Relaxed surfaces of CaCoNiSi2 (I-4m2)

Miller indices refer to the conventional cell with roughly a = 3.9 Å, c = 9.8 Å. A slab's termination, or an adsorbate's site, needn't be the most stable one. Unless it was free, the lattice is the bulk crystal's, which may come from another functional.

A (001) slab (12 Ca, 12 Co, 12 Ni and 24 Si atoms), relaxed in r2SCAN:
60
Lattice="5.5555 0 0 0 11.1116 0 0 0 29.6704" pbc="T T F"
Ca 2.777 2.826 7.668
Ca 0.001 11.063 7.668
Si 2.78 0.006 8.753
Si 5.553 2.772 8.753
Si 2.777 5.571 8.935
Si 0 8.318 8.935
Co 1.389 1.389 9.937
Ni 4.167 1.389 9.944
Ni 1.357 4.162 9.957
Co 4.194 4.168 9.953
Co 1.389 6.945 9.999
Ni 4.167 6.945 10.006
Ni 1.421 9.727 9.957
Co 4.139 9.722 9.953
Si 2.782 2.782 11.084
Si 0.005 5.555 11.133
Si 2.773 8.335 11.133
Si 5.552 11.107 11.084
Ca 2.779 0.009 12.397
Ca 5.554 2.769 12.397
Ca 2.778 5.548 12.414
Ca 0 8.342 12.414
Si 2.778 2.781 13.674
Si 5.555 5.558 13.674
Si 2.779 8.332 13.674
Si 0 11.108 13.674
Ni 1.389 1.389 14.828
Co 4.167 1.389 14.828
Co 1.386 4.167 14.835
Ni 4.168 4.167 14.835
Ni 1.389 6.945 14.843
Co 4.167 6.945 14.843
Co 1.392 9.723 14.835
Ni 4.165 9.723 14.835
Si 2.779 0.002 15.997
Si 5.555 2.776 15.997
Si 2.778 5.552 15.996
Si 0 8.337 15.996
Ca 2.778 2.786 17.257
Ca 5.554 5.565 17.274
Ca 2.779 8.325 17.274
Ca 0 11.103 17.257
Si 2.773 -0.001 18.537
Si 0.005 2.779 18.537
Si 2.782 5.551 18.587
Si 5.552 8.338 18.587
Co 1.389 1.389 19.671
Ni 4.167 1.389 19.664
Ni 1.357 4.171 19.713
Co 4.194 4.166 19.717
Co 1.389 6.945 19.733
Ni 4.167 6.945 19.727
Ni 1.421 9.718 19.713
Co 4.139 9.723 19.717
Si 0 0.015 20.735
Si 2.777 2.763 20.735
Si 5.553 5.562 20.917
Si 2.78 8.328 20.917
Ca 2.777 5.508 22.002
Ca 0.001 8.382 22.002

A (001) slab (6 Ca, 6 Co, 6 Ni and 12 Si atoms), relaxed in r2SCAN with the first 10 atoms held:
30
Lattice="5.5558 0 0 0 5.5555 0 0 0 28.3904" pbc="T T F"
Ca 2.778 0 12.393
Ca 0 2.778 12.393
Si 0 0 13.673
Si 2.778 2.778 13.673
Co 1.389 1.389 14.835
Ni 4.167 1.389 14.835
Ni 1.389 4.167 14.835
Co 4.167 4.167 14.835
Si 2.778 0 15.997
Si 0 2.778 15.997
Ca 0 0 7.634
Ca 2.778 2.778 7.634
Si 2.778 0 8.761
Si 0 2.778 8.761
Co 4.167 1.389 9.945
Co 1.389 4.167 9.945
Ni 1.389 1.389 9.953
Ni 4.167 4.167 9.953
Si 0 0 11.106
Si 2.778 2.778 11.106
Ca 0 0 17.25
Ca 2.778 2.778 17.25
Si 2.778 0 18.545
Si 0 2.778 18.545
Ni 1.389 1.389 19.684
Co 4.167 1.389 19.681
Co 1.389 4.167 19.681
Ni 4.167 4.167 19.684
Si 0 0 20.719
Si 2.778 2.778 20.719

A (103) slab (10 Ca, 10 Co, 10 Ni and 20 Si atoms), relaxed in r2SCAN with the first 14 atoms held:
50
Lattice="7.8569 0 0 1.9646 7.6532 0 0 0 26.3002" pbc="T T F"
Ni 1.964 4.674 11.27
Ni 5.893 4.674 11.27
Co 3.928 3.162 12.523
Co 7.857 3.162 12.523
Si 3.928 0.908 12.882
Si 7.857 0.908 12.882
Ca 3.928 6.232 13.15
Ca 7.857 6.232 13.15
Si 1.964 3.903 13.418
Si 5.893 3.903 13.418
Ni 1.964 1.649 13.777
Ni 5.892 1.649 13.777
Co 3.928 0.137 15.03
Co 7.857 0.137 15.03
Co 1.963 1.518 7.729
Co 5.892 1.518 7.729
Si 3.927 7.001 7.973
Si 7.855 7.001 7.973
Ca 1.962 4.683 8.098
Ca 5.891 4.683 8.098
Si 3.928 2.389 8.406
Si 7.857 2.389 8.406
Ni 3.927 0.097 8.775
Ni 7.855 0.097 8.775
Co 3.928 6.18 10.034
Co 7.856 6.18 10.034
Si 3.928 3.918 10.366
Si 7.857 3.918 10.366
Ca 1.964 1.615 10.658
Ca 5.892 1.615 10.658
Si 1.963 6.917 10.904
Si 5.891 6.917 10.904
Si 1.965 5.544 15.394
Si 5.893 5.544 15.394
Ca 3.929 3.204 15.627
Ca 7.857 3.204 15.627
Si 1.965 0.909 15.94
Si 5.893 0.909 15.94
Ni 3.929 6.299 16.266
Ni 7.858 6.299 16.266
Co 1.964 4.776 17.529
Co 5.892 4.776 17.529
Si 1.965 2.499 17.87
Si 5.894 2.499 17.87
Ca 3.929 0.153 18.202
Ca 7.858 0.153 18.202
Si 3.929 5.457 18.353
Si 7.857 5.457 18.353
Ni 3.929 3.272 18.466
Ni 7.858 3.272 18.466

A (105) slab (12 Ca, 12 Co, 12 Ni and 24 Si atoms, net moment 0.1 μB), relaxed in r2SCAN with the first 22 atoms held:
60
Lattice="7.8569 0 0 -1.9637 10.9682 0 0 0 25.5145" pbc="T T F"
Ca 1.964 0.416 11.008
Ca 5.893 0.416 11.008
Si 0 2.744 11.28
Si 3.928 2.744 11.28
Co 0 5.02 11.445
Co 3.929 5.02 11.445
Ni 1.964 3.261 12.32
Ni 5.893 3.261 12.32
Si 1.964 5.537 12.486
Si 5.893 5.537 12.486
Ca 0 7.866 12.757
Ca 3.929 7.866 12.757
Si 1.965 10.195 13.029
Si 5.893 10.195 13.029
Co 0 1.503 13.195
Co 3.928 1.503 13.195
Ni 0 10.712 14.069
Ni 3.929 10.712 14.069
Si 1.964 2.02 14.235
Si 5.893 2.02 14.235
Ca 0 4.349 14.506
Ca 3.928 4.349 14.506
Ca 5.891 7.55 7.665
Si 0.033 9.759 7.909
Si 3.894 9.762 7.912
Co 1.963 0.961 8.152
Co 5.891 0.965 8.153
Ni 5.892 10.32 8.837
Ni 1.963 10.319 8.882
Si 0.001 1.67 9.003
Si 3.925 1.666 9.008
Ca 1.963 3.981 9.222
Ca 5.893 3.958 9.281
Si 0.006 6.27 9.556
Si 3.923 6.27 9.553
Co 0.013 8.526 9.737
Co 3.914 8.526 9.736
Ni 1.966 6.779 10.575
Ni 5.894 6.776 10.581
Si 5.892 9.036 10.729
Si 1.964 9.037 10.758
Si 1.965 6.684 14.754
Si 5.895 6.689 14.787
Co 5.896 8.949 14.944
Co 1.969 8.939 14.954
Ni 0.017 7.197 15.79
Ni 3.915 7.196 15.79
Si 0.009 9.461 15.965
Si 3.926 9.459 15.964
Ca 0.002 0.817 16.219
Ca 3.928 0.796 16.274
Si 5.892 3.142 16.508
Si 1.966 3.155 16.513
Co 5.893 5.44 16.69
Co 1.966 5.454 16.653
Ni -0.002 3.764 17.271
Ni 3.931 3.765 17.271
Si 0.024 5.917 17.618
Si 3.907 5.918 17.619
Ca 5.896 8.166 17.862

A (116) slab (8 Ca, 8 Co, 8 Ni and 16 Si atoms), relaxed in r2SCAN:
40
Lattice="5.5558 0 0 0 9.6587 0 0 0 25.4512" pbc="T T F"
Si 2.817 8.876 7.648
Ca 2.776 2.283 7.827
Ni 4.102 7.136 8.009
Co 1.416 7.191 7.961
Si 2.756 5.336 8.091
Si 0.008 1.672 8.979
Ca 5.553 4.707 9.141
Ni 1.384 9.557 9.244
Co 4.194 9.577 9.246
Si 5.534 7.78 9.567
Si 2.783 4.122 10.265
Co 1.407 2.319 10.621
Ni 4.156 2.323 10.626
Ca 2.772 7.106 10.635
Si 2.785 0.536 10.919
Si 5.552 6.463 11.745
Ni 1.391 4.678 12.005
Co 4.166 4.674 12.011
Ca 0.003 9.523 12.023
Si 0.003 2.904 12.328
Si 2.78 8.861 13.123
Ca 2.781 2.242 13.428
Co 1.388 7.091 13.44
Ni 4.169 7.087 13.446
Si 2.774 5.302 13.706
Si 0.007 1.57 14.532
Ca 5.55 4.659 14.816
Ni 1.378 9.442 14.825
Co 4.184 9.446 14.83
Si 0.005 7.643 15.187
Si 2.756 3.985 15.884
Co 1.417 2.189 16.205
Ni 4.162 2.208 16.207
Ca 2.775 7.058 16.311
Si 2.786 0.435 16.472
Ni 1.324 4.629 17.442
Si 5.534 6.429 17.36
Co 4.194 4.574 17.49
Ca 5.554 9.482 17.625
Si 0.039 2.889 17.803
